Relaxed point defects in Ba4AlSi3 (Pmm2)

Each is one defect in a periodic cell, named by the atoms that it adds and removes. Nearby atoms may have rearranged, and its site needn't be the most stable one. Unless it was free, the lattice is the bulk crystal's, which may come from another functional.

One interstitial Ne atom (Al8Ba32NeSi24, net moment 3.7 μB), relaxed in r2SCAN with the lattice free:
65
Lattice="-8.4967 -10.1471 0 8.4967 0 -12.44 16.9933 -20.2942 -24.8799" pbc="T T T"
Si 17.001 -27.903 -34.946
Si 21.251 -22.839 -34.934
Ba 16.998 -22.838 -31.327
Ba 21.237 -17.75 -31.327
Si 14.869 -25.368 -30.288
Si 19.117 -20.294 -30.282
Al 12.753 -25.385 -28.857
Al 16.99 -20.294 -28.878
Ba 10.621 -22.904 -27.767
Ba 10.621 -27.914 -27.708
Ba 14.869 -22.821 -27.686
Ba 14.869 -17.767 -27.686
Ba 8.499 -25.362 -24.858
Ba 12.742 -15.226 -24.858
Ba 8.434 -20.294 -24.763
Ba 12.808 -20.294 -24.763
Si 10.621 -22.825 -23.878
Si 10.621 -17.763 -23.878
Si 14.881 -17.747 -23.884
Si 14.857 -12.694 -23.884
Si 8.488 -22.839 -22.494
Si 8.488 -17.749 -22.494
Si 12.754 -17.749 -22.494
Si 12.737 -12.686 -22.506
Ba 6.372 -25.368 -21.535
Ba 6.36 -20.294 -21.53
Ba 10.621 -20.294 -21.535
Ba 10.621 -15.218 -21.539
Ba 8.502 -17.75 -18.887
Ba 8.488 -12.695 -18.864
Ba 12.754 -12.695 -18.864
Ba 12.754 -7.599 -18.864
Si 6.4 -20.294 -17.879
Si 6.372 -15.221 -17.848
Si 10.621 -15.23 -17.847
Si 10.621 -10.147 -17.814
Al 4.296 -20.294 -16.448
Al 4.257 -15.203 -16.417
Al 8.488 -15.238 -16.417
Al 8.449 -10.147 -16.448
Ba 2.124 -17.685 -15.327
Ba 2.124 -12.674 -15.268
Ba 6.373 -12.674 -15.246
Ba 6.373 -7.62 -15.246
Ne 2.124 -20.294 -14.082
Ba 0.003 -15.226 -12.418
Ba 0.008 -10.147 -12.406
Ba 4.24 -10.147 -12.406
Ba 4.246 -5.068 -12.418
Si 2.124 -12.685 -11.458
Si 2.124 -7.609 -11.458
Si 6.361 -7.6 -11.445
Si 6.384 -2.547 -11.445
Si 0.008 -12.686 -10.066
Si 4.24 -7.608 -10.066
Ba -2.124 -15.221 -9.095
Ba -2.112 -10.147 -9.09
Ba 2.124 -10.147 -9.084
Ba 2.124 -5.076 -9.099
Ba -0.009 -7.599 -6.424
Ba 4.243 -2.544 -6.447
Si -2.152 -10.147 -5.439
Si 2.124 -5.065 -5.407
Al -4.245 -10.147 -3.998
Al -0.008 -5.056 -3.977
